Relaxed crystal structures

TiRhSn (F-43m), relaxed in r2SCAN+rVV10:
{"group": "F-43m", "cell": {"a": 6.125}, "sites": [["Ti", "4a", 0, 0, 0], ["Rh", "4c", 0.25, 0.25, 0.25], ["Sn", "4b", 0.5, 0.5, 0.5]]}

CsRhAs (P4/nmm), relaxed in r2SCAN+rVV10:
{"group": "P4/nmm", "origin": 2, "cell": {"a": 4.044, "c": 12.146}, "sites": [["Cs", "2c", 0.25, 0.25, 0.2844], ["Rh", "2a", 0.75, 0.25, 0], ["As", "2c", 0.25, 0.25, 0.8886]]}

MgRhAl (P4/nmm), relaxed in r2SCAN+rVV10:
{"group": "P4/nmm", "origin": 2, "cell": {"a": 3.134, "c": 9.49}, "sites": [["Mg", "2c", 0.25, 0.25, 0.3838], ["Rh", "2c", 0.25, 0.25, 0.7913], ["Al", "2c", 0.25, 0.25, 0.084]]}

LiMgRh (P-6m2), relaxed in optB88-vdW:
{"group": "P-6m2", "cell": {"a": 4.288, "c": 2.769}, "sites": [["Rh", "1a", 0, 0, 0], ["Li", "1d", "1/3", "2/3", 0.5], ["Mg", "1f", "2/3", "1/3", 0.5]]}

BaRhGe (P4/nmm), relaxed in optB88-vdW:
{"group": "P4/nmm", "origin": 2, "cell": {"a": 4.236, "c": 9.252}, "sites": [["Ba", "2c", 0.25, 0.25, 0.3019], ["Rh", "2a", 0.75, 0.25, 0], ["Ge", "2c", 0.25, 0.25, 0.8589]]}

ZrRhGa (P-62m), relaxed in r2SCAN+rVV10:
{"group": "P-62m", "cell": {"a": 7.221, "c": 3.333}, "sites": [["Zr", "3g", 0.6052, 0, 0.5], ["Ga", "3f", 0.2711, 0, 0], ["Rh", "2c", "1/3", "2/3", 0], ["Rh", "1b", 0, 0, 0.5]]}

CsRhSb (P4/nmm), relaxed in optB88-vdW:
{"group": "P4/nmm", "origin": 2, "cell": {"a": 4.271, "c": 12.012}, "sites": [["Cs", "2c", 0.25, 0.25, 0.3071], ["Rh", "2a", 0.75, 0.25, 0], ["Sb", "2c", 0.25, 0.25, 0.8741]]}

KRhGe (P4/nmm), relaxed in optB88-vdW:
{"group": "P4/nmm", "origin": 2, "cell": {"a": 4.243, "c": 7.922}, "sites": [["K", "2c", 0.25, 0.25, 0.3423], ["Rh", "2a", 0.75, 0.25, 0], ["Ge", "2c", 0.25, 0.25, 0.8388]]}

CsRhGe (P4/nmm), relaxed in r2SCAN+rVV10:
{"group": "P4/nmm", "origin": 2, "cell": {"a": 4.209, "c": 9.107}, "sites": [["Cs", "2c", 0.25, 0.25, 0.3456], ["Rh", "2a", 0.75, 0.25, 0], ["Ge", "2c", 0.25, 0.25, 0.8646]]}

MgRhSb (F-43m), relaxed in LDA:
{"group": "F-43m", "cell": {"a": 6.123}, "sites": [["Mg", "4a", 0, 0, 0], ["Rh", "4c", 0.25, 0.25, 0.25], ["Sb", "4b", 0.5, 0.5, 0.5]]}

LiMgRh (F-43m), relaxed in r2SCAN+rVV10:
{"group": "F-43m", "cell": {"a": 5.971}, "sites": [["Li", "4a", 0, 0, 0], ["Rh", "4c", 0.25, 0.25, 0.25], ["Mg", "4b", 0.5, 0.5, 0.5]]}
